Relaxed point defects in GaScCu2O4 (P2/m)

Each is one defect in a periodic cell, named by the atoms that it adds and removes. Nearby atoms may have rearranged, and its site needn't be the most stable one. Unless it was free, the lattice is the bulk crystal's, which may come from another functional.

N in place of one O atom (Cu20Ga10NO39Sc10, charge +1), loosely relaxed in r2SCAN:
80
Lattice="7.5737 -3.0956 -5.1182 -5.966 -9.2867 0.0015 -2.7506 -3.0956 -10.2319" pbc="T T T"
Cu 1.773 -10.767 -15.286
O 3.596 -7.703 -14.843
O -0.659 -12.359 -13.519
O -0.686 -9.308 -13.402
Sc -1.97 -10.874 -12.852
Sc -1.892 -13.874 -12.795
Cu 1.047 -9.316 -12.784
Cu 1.075 -6.106 -12.743
O -3.297 -12.367 -12.225
O -3.155 -9.336 -12.083
O 2.774 -9.266 -12.142
O 2.82 -6.113 -12.064
N -1.274 -13.114 -10.866
O -1.262 -11.455 -10.941
O -1.604 -7.738 -10.658
O -1.57 -4.639 -10.698
Cu 0.358 -10.987 -10.309
Cu -5.729 -10.813 -10.257
Cu 0.307 -13.651 -10.233
Ga -2.984 -12.446 -10.246
Ga -2.946 -9.129 -10.196
Cu 0.15 -7.829 -10.157
Ga 3.018 -6.37 -10.184
Ga -2.785 -6.137 -10.219
Cu 0.195 -4.712 -10.219
O -3.93 -10.808 -9.806
O 1.982 -4.737 -9.755
O 2.063 -10.839 -9.745
O 1.929 -7.856 -9.715
O -4.037 -7.637 -9.707
O -2.312 -9.282 -8.363
O 3.667 -6.201 -8.362
O -2.349 -12.377 -8.304
O -2.296 -6.168 -8.281
O -2.289 -3.08 -8.285
Cu -6.509 -9.273 -7.751
Cu -0.596 -12.395 -7.726
Sc -3.545 -10.838 -7.65
Cu -0.576 -9.274 -7.745
Cu -0.558 -6.178 -7.692
Cu -0.561 -3.091 -7.677
Sc 2.425 -7.76 -7.632
Sc -3.54 -7.717 -7.626
Sc -3.529 -4.62 -7.648
Sc 2.457 -4.647 -7.62
O 1.121 -12.387 -7.058
O -4.804 -9.282 -7.051
O 1.139 -9.295 -7.076
O 1.162 -6.186 -7.058
O 1.16 -3.107 -7.052
O -3.134 -10.852 -5.59
O -3.134 -7.757 -5.575
O 2.791 -7.722 -5.595
O 2.808 -4.652 -5.555
O -3.179 -4.645 -5.54
Ga 1.597 -9.295 -5.152
Ga 1.59 -12.366 -5.114
Cu -1.369 -10.848 -5.104
Ga -4.334 -9.315 -5.112
Cu -1.375 -7.745 -5.108
Ga -4.336 -6.232 -5.08
Ga 1.574 -6.189 -5.112
Cu 4.573 -4.633 -5.065
Ga 1.606 -3.108 -5.098
Cu -1.403 -4.635 -5.048
O 0.401 -10.822 -4.651
O 0.389 -7.736 -4.674
O -5.537 -10.875 -4.634
O 0.384 -4.645 -4.609
O -3.946 -9.313 -3.189
O -3.871 -6.198 -3.146
O 2.094 -3.099 -3.147
Cu -2.23 -9.28 -2.62
Cu -2.172 -3.114 -2.622
Sc 0.765 -1.563 -2.555
Sc -5.162 -7.755 -2.547
Cu -2.143 -6.262 -2.519
Sc 0.866 -4.65 -2.528
O -0.47 -3.128 -1.931
O -4.753 -7.754 -0.485

N in place of one O atom (Cu40Ga20NO79Sc20, charge -1), relaxed in r2SCAN:
160
Lattice="0 12.3822 0 -10.3242 6.1911 -5.1137 -9.1814 6.1911 10.2349" pbc="T T T"
Ga -10.325 12.382 -5.11
Ga -10.326 15.479 -5.11
O -9.865 6.173 -3.198
O -9.866 9.303 -3.198
O -9.867 12.385 -3.187
O -9.866 15.473 -3.186
Sc -5.168 4.646 -2.554
Cu -8.15 6.189 -2.554
Sc -5.169 7.739 -2.555
Cu -8.15 9.286 -2.555
Sc -5.169 10.833 -2.553
Cu -8.148 12.38 -2.555
Cu -8.147 15.479 -2.555
Sc -11.094 7.739 -2.484
Sc -11.143 10.827 -2.549
Sc -11.119 13.93 -2.549
Sc -5.16 13.93 -2.55
Sc -11.142 17.031 -2.549
O -12.4 9.31 -1.963
O -12.4 18.55 -1.963
O -6.424 6.193 -1.929
O -6.424 9.287 -1.929
O -12.393 12.396 -1.933
O -6.423 12.384 -1.929
O -12.393 15.464 -1.934
O -6.423 15.478 -1.93
O -4.755 4.644 -0.471
O -4.747 7.74 -0.477
O -4.756 10.835 -0.471
O -10.71 10.88 -0.475
O -10.722 13.929 -0.465
O -4.754 13.931 -0.466
O -10.71 16.979 -0.475
N -10.68 7.737 -0.438
Ga -0.009 0.005 0.006
Ga -0.009 3.091 0.006
Cu -2.982 4.648 -0.005
Ga -5.964 6.194 0.003
Cu -8.94 7.737 0.033
Cu -2.977 7.742 -0.005
Ga -11.842 9.237 0.012
Ga -5.965 9.287 0.003
Cu -14.892 10.804 0.004
Cu -2.982 10.833 -0.005
Cu -8.942 10.86 -0.005
Ga -11.929 12.377 0.002
Ga -5.965 12.385 0.003
Cu -14.912 13.929 0.011
Cu -8.951 13.933 0.002
Cu -2.977 13.933 -0.001
Ga -11.93 15.483 0.001
Ga -5.965 15.48 0.003
Cu -8.942 17.002 -0.003
Cu -14.892 17.054 0.001
Ga -11.846 18.623 0.01
Cu -14.929 20.119 0.025
O -1.205 1.549 0.454
O -7.171 4.643 0.478
O -1.211 4.656 0.462
O -7.144 7.74 0.482
O -1.209 7.74 0.471
O -13.116 10.813 0.47
O -7.171 10.839 0.478
O -1.211 10.825 0.462
O -13.143 13.93 0.48
O -7.177 13.933 0.473
O -13.116 17.048 0.469
O -13.182 20.122 0.524
O -5.509 6.186 1.939
O -5.509 9.292 1.939
O -11.48 12.385 1.945
O -5.519 12.388 1.936
O -11.48 15.474 1.944
O -5.519 15.472 1.936
O -11.484 9.303 2.012
O -11.486 18.556 2.012
Cu -3.791 3.097 2.548
Sc -12.751 10.831 2.55
Cu -3.791 12.377 2.547
Sc -12.751 17.028 2.55
Sc -6.766 4.643 2.566
Cu -9.752 6.201 2.593
Cu -3.788 6.19 2.562
Sc -6.768 7.739 2.559
Cu -9.751 9.277 2.597
Cu -3.788 9.285 2.561
Sc -6.766 10.835 2.566
Cu -15.722 12.384 2.567
Cu -9.755 12.381 2.563
Sc -12.733 13.93 2.563
Sc -6.778 13.93 2.56
Cu -15.722 15.479 2.567
Cu -9.755 15.48 2.563
Cu -15.724 18.574 2.573
Sc -12.743 20.121 2.558
Cu -15.724 21.672 2.574
O -8.018 6.19 3.197
O -14.008 9.292 3.208
O -8.017 9.288 3.197
O -14.003 12.391 3.194
O -8.031 12.379 3.191
O -14.003 15.47 3.195
O -8.031 15.481 3.191
O -14.008 18.569 3.208
O -18.29 13.93 4.64
O -6.373 13.929 4.646
O -18.295 17.028 4.643
O -18.294 20.121 4.646
O -18.295 23.214 4.643
O -6.351 4.636 4.655
O -6.359 7.737 4.654
O -12.332 10.838 4.654
O -6.351 10.838 4.655
O -12.328 13.928 4.654
O -12.333 17.017 4.653
O -12.336 20.119 4.671
Ga -7.566 6.188 5.124
Cu -10.559 7.736 5.128
Ga -13.538 9.285 5.125
Ga -7.566 9.287 5.124
Cu -16.526 10.835 5.126
Cu -10.558 10.83 5.123
Ga -13.539 12.38 5.121
Ga -7.572 12.38 5.123
Cu -16.523 13.929 5.125
Cu -10.557 13.927 5.125
Ga -13.539 15.476 5.121
Ga -7.572 15.477 5.123
Cu -16.526 17.022 5.126
Cu -10.558 17.023 5.122
Ga -13.538 18.571 5.126
Cu -16.524 20.12 5.128
O -8.781 7.738 5.593
O -14.753 10.837 5.6
O -8.783 10.834 5.592
O -14.75 13.929 5.596
O -8.785 13.929 5.595
O -14.753 17.022 5.6
O -8.783 17.025 5.592
O -14.754 20.121 5.607
O -7.12 6.189 7.056
O -13.088 9.29 7.062
O -7.12 9.288 7.056
O -13.087 12.383 7.056
O -7.12 12.383 7.055
O -13.087 15.477 7.056
O -7.121 15.476 7.055
O -13.088 18.57 7.062
Sc -8.382 7.739 7.682
Cu -11.362 9.288 7.679
Sc -8.381 10.835 7.681
Cu -11.363 12.383 7.678
Sc -8.379 13.93 7.68
Cu -11.363 15.479 7.678
Sc -8.381 17.025 7.681
Cu -11.362 18.573 7.679
O -9.637 9.29 8.297
O -9.639 12.386 8.299
O -9.639 15.476 8.299
O -9.637 18.572 8.296
